Relaxed structures from a DFT study of these cases:
- an O vacancy with 2 N in place of 2 O beside it near the interface of amorphous HfO2 on amorphous InGaZn4O7
- an O vacancy near the interface of amorphous HfO2 on amorphous InGaZn4O7

They can include metastable forms and reference structures, such as a clean host or a free molecule. Learned potentials proposed many of the starting structures, and made any amorphous part.

A periodic cell (Ga11Hf40In11N2O154Zn44, charge -2), relaxed in HSE06:
262
Lattice="11 0 0 0 11 0 0 0 26.5684" pbc="T T T"
O 4.386 8.589 0.127
O 10.939 7.096 0.548
O 2.933 6.466 0.663
In 1.459 2.499 0.835
O 6.766 8.94 0.91
O 9.709 9.479 0.879
Zn 0.149 10.77 1.05
Zn 7.344 7.075 1.102
O 6.161 5.527 1.313
Zn 5.904 1.759 1.412
O 1.273 4.458 1.455
Zn 2.86 8.352 1.45
O 1.862 9.951 1.464
O 5.156 10.949 1.503
In 7.977 10.477 1.575
O 10.861 1.569 2.011
Zn 4.423 6.027 1.976
Zn 3.317 0.054 2.153
Zn 10.157 7.903 2.182
O 7.824 1.407 2.279
O 2.624 1.858 2.452
Zn 5.529 9.123 2.499
O 5.399 3.209 2.557
O 8.888 4.102 2.687
Zn 6.908 4.352 2.705
Ga 9.299 2.343 2.766
O 8.424 7.221 2.772
O 4.218 7.797 2.883
Zn 1.479 5.168 3.193
O 3.46 5.401 3.595
O 0.114 6.497 3.65
O 7.037 9.937 3.564
Zn 0.987 1.836 3.707
In 3.745 3.199 3.717
O 10.25 9.164 3.914
O 3.966 10.588 4.01
In 9.03 5.697 4.125
Zn 5.773 0.193 4.411
O 1.732 3.52 4.405
O 9.965 1.872 4.495
Zn 8.213 8.695 4.466
O 7.081 4.875 4.615
Ga 3.59 7.016 4.634
O 2.175 8.355 4.564
Zn 10.139 10.936 4.743
Ga 0.394 7.943 4.768
O 5.031 2.072 5.009
O 1.256 0.294 5.073
Ga 2.724 10.027 5.171
Zn 6.383 3.355 5.508
O 8.282 7.185 5.653
O 5.045 7.391 5.693
O 10.042 4.958 5.85
Zn 1.049 4.684 5.882
Zn 9.571 3.056 6.107
Zn 6.518 6.151 6.093
O 8.861 10.392 6.093
O 2.393 6.093 6.186
O 5.995 10.835 6.391
Ga 1.175 1.347 6.634
O 0.074 7.932 6.567
Zn 4.663 1.311 6.74
O 7.778 2.405 6.7
Zn 5.304 8.95 6.842
O 0.485 3.011 6.895
O 5.343 4.518 6.857
O 3.27 9.481 6.876
Ga 7.67 0.504 6.957
O 2.846 1.096 7.334
In 9.449 6.573 7.328
Zn 10.174 9.58 7.365
Zn 3.711 5.343 7.482
Zn 1.994 7.684 7.539
O 0.046 0.342 7.67
O 7.609 5.567 7.958
O 5.204 2.058 8.45
In 6.516 3.724 8.443
O 6.266 8.338 8.425
Ga 2.665 10.45 8.481
Zn 0.667 3.923 8.706
O 10.675 5.595 8.736
O 9.31 8.39 8.699
O 7.678 0.293 8.767
O 3.451 6.909 8.758
O 1.41 9.113 8.802
O 2.623 4.196 8.891
Zn 3.286 2.383 9.186
Ga 0.258 0.942 9.428
Zn 5.691 0.59 9.582
In 6.803 6.499 9.64
O 4.185 10.234 9.602
Zn 4.573 8.301 9.672
O 2.072 0.792 9.759
O 10.826 2.631 9.825
In 7.639 9.408 9.853
O 5.333 5.001 9.988
In 10.833 8.894 10.201
O 7.309 3.216 10.349
O 10.195 10.825 10.326
In 3.308 5.588 10.438
Zn 8.139 1.413 10.517
Ga 10.303 5.893 10.495
O 8.466 6.055 10.91
O 6.24 8.048 10.925
O 4.064 2.145 10.983
O 0.527 7.166 11.036
O 6.762 0.033 11.087
Zn 5.578 3.466 11.401
In 3.418 0.076 11.535
O 8.954 8.928 11.479
O 3.755 7.389 11.558
Zn 8.527 4.131 11.711
O 10.546 4.574 11.745
Zn 10.742 2.573 11.824
O 1.697 9.986 12.01
Zn 2.037 8.108 12.084
N 9.053 1.676 12.225
O 2.474 4.773 12.194
Zn 9.466 10.747 12.203
Zn 2.857 2.786 12.43
Zn 8.302 7.419 12.494
Ga 5.2 8.073 12.579
O 4.786 9.864 12.668
Zn 6.429 0.037 13.031
O 1.148 1.94 13.01
Zn 0.698 5.464 13.075
N 5.227 3.934 13.242
O 3.922 1.093 13.423
O 6.559 7.088 13.406
O 8.259 4.09 13.655
O 1.456 7.213 13.7
Zn 1.07 10.915 13.694
Ga 8.039 2.134 13.778
Zn 3.66 5.005 13.839
Zn 6.549 5.119 13.899
O 9.529 6.707 13.879
O 10.238 9.998 13.856
Zn 10.748 8.147 14.258
O 7.141 9.641 14.308
O 2.958 3.191 14.563
O 4.502 8.133 14.63
Zn 4.135 10.359 14.592
Hf 4.84 2.375 14.693
O 0.012 4.371 14.672
O 2.269 9.815 14.937
Hf 1.101 2.715 15.009
O 9.262 1.596 15.204
Hf 9.265 5.248 15.281
Hf 8.752 10.405 15.32
Hf 2.585 7.752 15.369
O 3.042 5.782 15.54
Hf 6.523 7.873 15.48
O 0.926 0.874 15.608
O 7.254 5.931 15.605
O 4.872 0.715 15.985
O 0.628 8.014 16.093
O 8.457 8.396 16.088
O 5.051 3.801 16.172
O 8.193 3.853 16.346
O 7.574 0.445 16.612
O 10.217 10.043 16.618
Hf 1.28 10.269 16.838
O 1.787 3.31 16.87
O 5.389 6.565 17.037
O 5.825 9.104 16.966
O 9.809 6.051 17.121
Hf 8.742 2.102 17.19
Hf 3.351 4.622 17.203
O 2.881 8.713 17.188
Hf 6.579 4.751 17.383
Hf 10.045 8.059 17.384
Hf 5.854 0.059 17.654
O 1.913 0.668 18.082
O 10.254 3.515 18.086
Hf 4.468 7.92 18.169
O 10.116 1.041 18.325
O 7.21 2.793 18.331
O 2.986 6.214 18.422
Hf 0.89 2.278 18.527
O 4.883 4.285 18.584
O 0.305 9.348 18.615
O 7.678 5.83 18.792
O 8.749 8.619 18.92
O 4.719 9.86 18.958
O 7.44 0.194 19.067
O 5.063 1.464 19.225
Hf 9.566 5.104 19.18
O 2.319 3.766 19.254
O 0.316 6.811 19.4
Hf 9.329 10.578 19.551
O 5.608 7.407 19.842
Hf 4.186 3.197 20.113
Hf 1.847 5.64 20.135
Hf 7.189 1.945 20.284
Hf 7.649 7.628 20.274
Hf 1.032 8.718 20.348
O 8.631 3.605 20.373
O 0.614 1.962 20.535
O 2.377 10.261 20.566
Hf 4.339 10.928 20.556
O 10.923 4.634 20.749
O 2.704 7.539 20.733
O 8.958 1.085 20.846
O 8.979 6.371 20.953
O 10.855 10.292 21.038
O 5.896 3.355 21.138
O 3.314 1.613 21.199
O 3.58 4.968 21.235
O 8.34 9.475 21.297
O 6.134 0.484 21.443
Hf 9.981 2.703 21.563
Hf 4.684 7.334 21.675
Hf 1.564 0.667 21.832
O 4.704 9.397 21.895
O 10.948 7.948 22.071
O 6.703 7.939 22.155
O 1.389 5.88 22.349
Hf 10.219 5.851 22.468
O 7.872 2.502 22.698
O 5.759 5.843 22.658
Hf 6.595 9.994 22.694
Hf 9.874 9.823 22.835
O 10.829 1.11 22.946
O 1.741 3.223 22.976
Hf 6.547 4.024 22.979
O 1.61 9.7 23.014
O 10.299 3.894 23.2
Hf 2.958 4.643 23.17
O 3.571 7.221 23.38
Hf 1.548 7.682 23.432
O 8.28 5.446 23.455
O 4.625 3.448 23.642
O 8.273 10.839 23.564
O 2.341 0.958 23.787
O 8.834 8.225 23.781
Hf 7.103 7.041 24.09
O 5.724 0.569 24.243
Hf 0.535 2.431 24.477
O 10.974 6.701 24.483
O 6.062 8.861 24.495
Hf 7.757 1.466 24.647
O 10.764 9.649 24.743
Hf 4.053 1.841 24.847
Zn 9.134 4.095 24.89
O 2.47 5.629 24.89
O 7.171 3.537 24.98
Hf 1.823 10.399 25.002
O 9.537 2.064 25.116
O 5.59 6.093 25.261
O 2.145 8.379 25.259
Hf 3.896 7.129 25.481
O 2.391 2.867 25.588
Hf 9.848 8.069 25.634
O 10.986 4.077 25.731
O 3.659 10.984 25.742
O 8.187 6.974 25.906
O 0.81 0.856 26.049
Hf 5.558 10.15 26.054
O 7.28 0.351 26.315
Zn 5.891 4.369 26.265
O 5.091 2.569 26.369
Hf 1.076 5.625 26.393

A periodic cell (Ga11Hf40In11N2O154Zn44, charge +3, net moment 1 μB), relaxed in HSE06:
262
Lattice="11 0 0 0 11 0 0 0 26.5684" pbc="T T T"
O 3.002 6.427 0.552
O 10.996 7.12 0.598
In 1.193 2.658 0.846
O 6.777 8.957 0.888
O 9.699 9.493 0.947
O 1.883 10.023 1.01
Zn 0.081 10.843 0.98
Zn 7.333 7.089 1.102
Zn 2.85 8.382 1.214
O 6.143 5.545 1.298
Zn 5.829 1.789 1.409
O 1.374 4.577 1.436
O 5.132 10.966 1.464
In 7.953 10.502 1.602
Zn 4.368 5.957 1.933
Zn 3.254 0.127 1.993
O 10.723 1.57 1.998
Zn 10.141 7.902 2.229
O 7.689 1.423 2.314
O 2.466 1.88 2.374
Zn 5.502 9.177 2.421
O 5.258 3.26 2.518
O 8.82 4.101 2.663
Zn 6.832 4.334 2.678
O 4.156 7.862 2.693
Ga 9.177 2.336 2.792
O 8.387 7.224 2.797
Zn 1.431 5.232 3.211
O 3.398 5.497 3.63
O 6.977 9.93 3.569
Zn 0.891 1.833 3.719
In 3.617 3.19 3.677
O 0.044 6.489 3.712
O 3.826 10.617 3.897
O 10.214 9.14 3.952
In 8.964 5.664 4.112
Zn 5.643 0.173 4.363
O 1.637 3.543 4.375
Ga 3.635 7.218 4.39
Zn 8.137 8.629 4.418
O 9.876 1.854 4.496
O 6.997 4.842 4.58
O 2.122 8.35 4.589
Zn 10.07 10.914 4.727
Ga 0.344 7.923 4.841
O 4.887 2.092 5.028
O 1.172 0.313 5.14
Ga 2.655 10.059 5.144
Zn 6.226 3.378 5.495
O 4.958 7.481 5.6
O 8.139 7.151 5.689
Zn 0.926 4.617 5.882
O 9.922 4.919 5.857
Zn 6.369 6.187 5.911
Zn 9.464 3.021 6.097
O 8.852 10.421 6.135
O 5.911 10.832 6.341
O 2.1 5.933 6.608
O 10.923 7.922 6.615
Ga 1.075 1.313 6.724
Zn 4.554 1.265 6.747
O 7.679 2.385 6.748
O 3.288 9.643 6.831
Ga 7.572 0.467 6.901
O 0.34 2.956 6.929
O 5.395 4.65 6.918
Zn 5.222 8.962 6.851
In 9.382 6.514 7.294
Zn 10.078 9.568 7.415
O 2.754 1.156 7.458
Zn 3.661 5.275 7.52
O 0.057 0.278 7.88
Zn 1.579 7.302 7.925
O 7.808 5.374 8.192
In 6.615 3.621 8.378
O 6.195 8.227 8.432
Ga 2.572 10.389 8.426
O 5.228 2.032 8.459
Zn 0.732 4.016 8.605
O 7.561 0.116 8.705
O 10.852 5.786 8.726
O 9.317 8.438 8.843
O 2.681 4.042 8.925
O 1.389 9.018 8.91
O 3.428 6.764 9.076
Zn 3.304 2.245 9.219
Zn 5.661 0.495 9.527
O 4.159 10.222 9.501
Ga 0.246 1.024 9.577
In 6.739 6.382 9.629
Zn 4.477 8.277 9.705
In 7.545 9.246 9.832
O 2.034 0.705 9.884
O 10.908 2.764 9.85
O 5.489 4.7 10.027
Zn 8.245 1.187 10.236
Ga 10.249 6.062 10.43
In 10.815 9.102 10.356
O 7.551 2.952 10.499
In 3.425 5.27 10.521
O 9.939 0.171 10.564
O 6.102 7.864 10.949
O 8.429 6.108 10.955
O 6.755 0.006 11.099
O 4.163 1.925 11.072
O 0.361 7.291 11.203
Zn 5.698 3.177 11.288
In 3.303 10.726 11.44
O 8.851 8.906 11.499
Zn 0.546 3.174 11.605
Zn 8.568 4.185 11.635
O 10.46 4.733 11.727
O 3.748 8.652 11.786
O 1.358 9.958 11.896
O 2.228 4.268 11.951
Zn 1.931 8.082 12.152
Zn 9.25 10.58 12.348
Zn 2.908 2.446 12.416
O 4.215 5.931 12.401
Ga 5.061 7.557 12.528
Zn 8.355 7.401 12.594
Zn 6.307 0.488 12.893
O 0.967 1.853 12.986
Zn 0.193 5.739 13.211
O 4.352 0.357 13.323
N 5.674 3.382 13.368
O 6.605 6.99 13.459
O 8.213 0.662 13.562
O 8.432 4.153 13.616
Zn 1.037 10.831 13.649
Zn 3.076 5.005 13.664
O 1.508 7.093 13.747
Zn 6.615 5.077 13.771
N 6.376 2.374 13.947
O 10.302 9.935 13.864
O 9.583 6.75 14.082
O 2.886 2.968 14.31
Ga 8.24 2.464 14.45
O 4.562 8.196 14.577
Zn 10.785 8.21 14.613
O 10.994 4.404 14.737
Zn 4.042 10.144 14.83
O 2.155 9.59 14.892
Hf 4.597 2.203 15.003
Hf 0.879 2.588 14.974
O 7.736 9.056 14.964
Hf 8.936 10.538 15.308
O 9.748 1.866 15.429
Hf 2.597 7.598 15.445
Hf 9.289 5.229 15.455
O 3.037 5.632 15.504
Hf 6.356 7.729 15.51
O 1.073 0.719 15.557
O 7.297 5.905 15.687
O 4.742 0.533 16.135
O 8.078 3.633 16.217
O 4.994 3.689 16.204
O 0.774 7.607 16.282
O 7.57 0.697 16.357
O 10.235 9.55 16.501
O 1.828 3.229 16.711
Hf 1.372 10.242 16.912
O 5.277 6.53 16.992
O 5.99 9.026 17.045
O 2.991 8.783 17.155
Hf 3.328 4.619 17.264
O 9.743 5.969 17.284
Hf 6.565 4.778 17.427
Hf 8.813 2.04 17.471
Hf 5.985 0.038 17.683
Hf 10.491 7.787 17.827
O 2.144 0.653 18.009
O 10.373 0.841 18.081
O 10.262 3.385 18.221
Hf 4.505 7.92 18.239
Hf 1.035 2.22 18.431
O 3.015 6.256 18.422
O 7.64 3.291 18.649
O 4.934 4.307 18.565
O 0.47 9.464 18.718
O 7.764 0.559 18.816
O 7.563 5.94 18.775
O 8.867 8.659 18.795
O 4.833 9.892 18.939
O 2.405 3.778 19.108
O 5.265 1.484 19.167
Hf 9.199 4.803 19.331
O 0.558 7.032 19.404
Hf 9.55 10.571 19.583
O 5.663 7.481 19.859
Hf 4.281 3.197 20.131
Hf 1.909 5.594 20.193
Hf 7.729 7.705 20.217
O 0.841 1.842 20.386
Hf 7.353 2.021 20.534
Hf 1.216 8.758 20.499
O 0 4.661 20.61
Hf 4.5 10.96 20.56
O 9.241 1.267 20.699
O 2.559 10.268 20.654
O 9.073 6.404 20.815
O 2.831 7.477 20.824
O 8.703 3.713 20.912
O 5.987 3.484 21.077
O 10.973 10.3 21.084
O 3.509 1.617 21.237
O 8.445 9.555 21.158
O 6.35 0.432 21.326
O 3.496 4.745 21.285
Hf 10.416 2.743 21.552
Hf 4.796 7.424 21.746
Hf 1.717 0.678 21.902
O 4.875 9.471 21.898
O 0.05 7.879 22.083
O 6.881 7.958 22.126
O 1.419 5.766 22.362
Hf 10.21 5.878 22.464
O 1.516 2.942 22.596
O 5.788 5.908 22.647
O 7.602 2.333 22.711
Hf 6.78 9.986 22.677
O 10.871 1.066 22.904
Hf 6.579 4.075 22.987
Hf 10.095 9.841 22.954
O 1.518 9.647 23.084
O 10.364 3.928 23.248
Hf 2.795 4.321 23.235
O 8.341 5.488 23.401
O 3.697 7.53 23.431
O 4.673 3.423 23.533
Hf 1.646 7.572 23.48
O 8.421 10.851 23.545
O 2.388 0.877 23.844
O 8.991 8.248 23.783
Hf 7.226 7.078 24.106
O 5.801 0.553 24.192
Hf 0.55 2.36 24.445
O 10.998 6.669 24.529
O 6.237 8.89 24.457
Hf 7.786 1.462 24.628
O 2.489 5.745 24.703
Hf 4.144 1.819 24.783
Zn 9.221 4.078 24.944
O 10.787 9.791 24.925
O 2.482 3.126 25.031
O 7.274 3.57 24.973
O 9.596 2.055 25.088
O 5.716 6.081 25.224
Hf 1.901 10.347 25.188
O 2.086 8.298 25.339
Hf 4.02 7.09 25.408
O 3.762 0.021 25.737
Hf 9.916 8.108 25.703
O 0.103 4.015 25.821
O 8.255 7.02 25.928
Hf 5.64 10.158 26.005
O 0.949 1.038 26.077
O 7.325 0.364 26.304
O 5.098 2.601 26.318
Zn 5.965 4.371 26.257
Hf 1.149 5.72 26.325
O 4.434 8.6 26.556

A periodic cell (Ga11Hf40In11N2O154Zn44, charge -1, net moment 1 μB), relaxed in HSE06:
262
Lattice="11 0 0 0 11 0 0 0 26.5684" pbc="T T T"
O 4.394 8.601 0.123
O 2.944 6.469 0.65
O 10.942 7.108 0.551
In 1.466 2.515 0.835
O 6.769 8.95 0.908
O 9.709 9.49 0.879
Zn 0.148 10.785 1.044
Zn 7.341 7.085 1.1
O 6.161 5.538 1.311
Zn 5.901 1.771 1.416
Zn 2.859 8.36 1.435
O 1.867 9.965 1.433
O 1.282 4.472 1.454
O 5.16 10.959 1.503
In 7.974 10.489 1.573
O 10.86 1.58 2.007
Zn 4.419 6.026 1.972
Zn 3.317 0.061 2.145
Zn 10.153 7.908 2.182
O 7.817 1.416 2.276
O 2.621 1.862 2.451
Zn 5.524 9.13 2.49
O 5.387 3.222 2.554
O 8.883 4.109 2.681
Zn 6.902 4.356 2.701
Ga 9.295 2.35 2.759
O 8.418 7.227 2.777
O 4.212 7.802 2.874
Zn 1.47 5.169 3.198
O 3.452 5.405 3.594
O 7.031 9.94 3.565
Zn 0.981 1.835 3.704
In 3.736 3.204 3.715
O 0.101 6.491 3.654
O 10.24 9.161 3.918
O 3.956 10.587 4.006
In 9.025 5.692 4.123
Zn 5.762 0.191 4.41
O 1.722 3.518 4.409
Zn 8.195 8.668 4.436
O 9.949 1.87 4.491
O 7.076 4.87 4.616
Ga 3.586 7.025 4.615
O 2.163 8.351 4.56
Zn 10.115 10.935 4.731
Ga 0.384 7.938 4.77
O 5.021 2.072 5.007
O 1.246 0.293 5.069
Ga 2.71 10.024 5.161
Zn 6.372 3.354 5.507
O 8.266 7.179 5.658
O 5.029 7.385 5.694
Zn 1.032 4.672 5.884
O 10.027 4.949 5.854
Zn 9.552 3.047 6.1
Zn 6.504 6.144 6.083
O 8.851 10.404 6.1
O 2.37 6.085 6.189
O 5.974 10.837 6.4
Ga 1.162 1.336 6.631
O 0.06 7.923 6.569
Zn 4.642 1.32 6.734
O 7.759 2.405 6.719
Zn 5.288 8.95 6.83
O 0.458 2.991 6.898
O 5.342 4.512 6.867
O 3.25 9.481 6.872
Ga 7.653 0.504 6.957
O 2.832 1.1 7.349
In 9.437 6.554 7.322
Zn 10.154 9.562 7.342
Zn 3.7 5.33 7.455
Zn 1.984 7.661 7.534
O 0.064 0.3 7.674
O 7.604 5.547 7.979
O 6.257 8.335 8.418
O 5.187 2.055 8.459
In 6.518 3.702 8.452
Ga 2.639 10.438 8.471
Zn 0.632 3.903 8.7
O 10.671 5.593 8.736
O 9.31 8.383 8.705
O 7.648 0.278 8.771
O 3.457 6.883 8.75
O 1.422 9.075 8.827
O 2.591 4.173 8.875
Zn 3.263 2.364 9.18
Ga 0.231 0.918 9.422
Zn 5.682 0.534 9.506
In 6.762 6.487 9.631
O 4.166 10.221 9.597
Zn 4.547 8.286 9.66
O 2.041 0.767 9.766
O 10.764 2.604 9.808
In 7.646 9.377 9.81
O 5.328 4.96 10.015
In 10.832 8.897 10.199
O 10.153 10.821 10.337
O 7.303 3.192 10.386
In 3.29 5.537 10.409
Ga 10.284 5.899 10.486
Zn 8.114 1.403 10.585
O 8.445 6.081 10.897
O 6.193 8.03 10.922
O 3.993 2.147 11
O 6.733 0.028 11.062
O 0.476 7.172 11.075
Zn 5.529 3.412 11.422
In 3.39 0.053 11.518
O 8.895 8.932 11.494
O 3.698 7.305 11.554
Zn 8.467 4.205 11.68
O 10.51 4.562 11.725
Zn 10.698 2.573 11.78
O 1.653 9.969 12.006
Zn 2.016 8.093 12.093
O 2.46 4.729 12.178
Zn 9.49 10.689 12.24
N 9.048 1.595 12.307
Zn 2.747 2.732 12.429
Zn 8.277 7.402 12.506
Ga 5.133 7.932 12.575
O 4.699 9.731 12.635
Zn 6.465 10.565 12.847
O 1.044 1.929 13.022
Zn 0.713 5.434 13.053
N 5.232 3.833 13.293
O 3.922 1.016 13.404
O 6.528 7.009 13.396
O 8.306 4.158 13.634
O 1.472 7.182 13.711
Zn 1.094 10.869 13.718
Zn 3.611 4.928 13.829
Ga 8.428 2.288 13.932
Zn 6.527 5.048 13.942
O 9.48 6.751 13.918
O 10.223 9.956 13.912
Zn 10.79 8.098 14.288
O 7.134 9.564 14.3
O 2.83 3.134 14.54
O 4.514 8.063 14.644
Zn 4.119 10.325 14.568
Hf 4.659 2.378 14.736
O 0.026 4.474 14.664
O 2.29 9.718 14.915
Hf 0.885 2.656 15.036
O 9.714 2.006 15.315
Hf 9.281 5.288 15.316
Hf 2.593 7.693 15.397
Hf 8.767 10.208 15.383
O 3.045 5.724 15.531
Hf 6.474 7.803 15.496
O 1.062 0.776 15.574
O 7.231 5.903 15.612
O 4.912 0.692 15.952
O 0.655 7.95 16.135
O 8.467 8.345 16.13
O 4.987 3.782 16.207
O 8.17 3.864 16.341
O 7.68 0.563 16.423
O 10.265 9.998 16.654
O 1.71 3.285 16.843
Hf 1.347 10.249 16.865
O 5.398 6.617 17.027
O 5.891 9.135 16.956
Hf 8.794 2.155 17.249
Hf 3.297 4.595 17.219
O 9.805 6.037 17.163
O 2.914 8.735 17.193
Hf 6.571 4.759 17.407
Hf 10.132 8.018 17.48
Hf 5.92 0.088 17.609
O 1.965 0.676 18.087
O 10.247 3.519 18.152
Hf 4.493 7.958 18.179
O 10.192 1.035 18.306
O 7.246 2.88 18.359
O 2.971 6.235 18.388
Hf 0.915 2.272 18.536
O 4.872 4.331 18.589
O 0.355 9.37 18.656
O 7.663 5.856 18.799
O 7.539 0.295 18.933
O 8.769 8.657 18.922
O 4.764 9.922 18.909
O 5.112 1.503 19.201
O 2.33 3.794 19.212
Hf 9.548 5.123 19.212
O 0.294 6.844 19.349
Hf 9.381 10.6 19.549
O 5.619 7.455 19.844
Hf 4.204 3.23 20.112
Hf 1.846 5.67 20.113
Hf 7.207 1.989 20.291
Hf 7.662 7.671 20.283
O 8.63 3.649 20.424
Hf 1.071 8.76 20.393
O 0.641 1.991 20.548
Hf 4.366 10.968 20.525
O 2.408 10.292 20.573
O 2.73 7.553 20.698
O 8.982 1.121 20.817
O 10.938 4.67 20.753
O 8.99 6.409 20.956
O 5.906 3.387 21.135
O 10.881 10.331 21.055
O 3.341 1.641 21.184
O 3.56 4.97 21.221
O 8.357 9.513 21.281
O 6.177 0.492 21.39
Hf 10.006 2.726 21.572
Hf 4.695 7.376 21.682
Hf 1.59 0.698 21.849
O 4.72 9.439 21.873
O 10.961 7.97 22.077
O 6.716 7.978 22.157
O 1.399 5.911 22.341
Hf 10.223 5.877 22.479
O 5.763 5.874 22.64
O 7.86 2.51 22.693
Hf 6.6 10.031 22.697
Hf 9.887 9.847 22.846
O 10.84 1.132 22.949
O 1.737 3.224 22.965
Hf 6.558 4.055 22.98
O 1.632 9.709 23.016
O 10.303 3.92 23.206
Hf 2.948 4.651 23.159
O 8.281 5.47 23.449
O 3.58 7.271 23.377
Hf 1.549 7.693 23.459
O 4.629 3.475 23.637
O 8.285 10.864 23.56
O 2.358 0.972 23.791
O 8.845 8.249 23.782
Hf 7.112 7.068 24.089
O 5.734 0.584 24.214
Hf 0.538 2.446 24.488
O 10.968 6.711 24.487
O 6.064 8.88 24.491
Hf 7.759 1.488 24.647
O 10.779 9.662 24.745
Hf 4.065 1.865 24.843
Zn 9.143 4.115 24.9
O 2.462 5.664 24.865
O 7.185 3.561 24.976
Hf 1.841 10.413 25.013
O 9.543 2.081 25.114
O 5.6 6.105 25.249
O 2.147 8.392 25.279
Hf 3.909 7.143 25.475
O 2.403 2.891 25.583
Hf 9.851 8.089 25.642
O 3.675 0.006 25.742
O 10.994 4.091 25.735
O 8.19 6.994 25.905
O 0.819 0.875 26.046
Hf 5.564 10.163 26.053
O 7.283 0.36 26.305
Zn 5.902 4.385 26.262
O 5.114 2.579 26.361
Hf 1.084 5.641 26.393
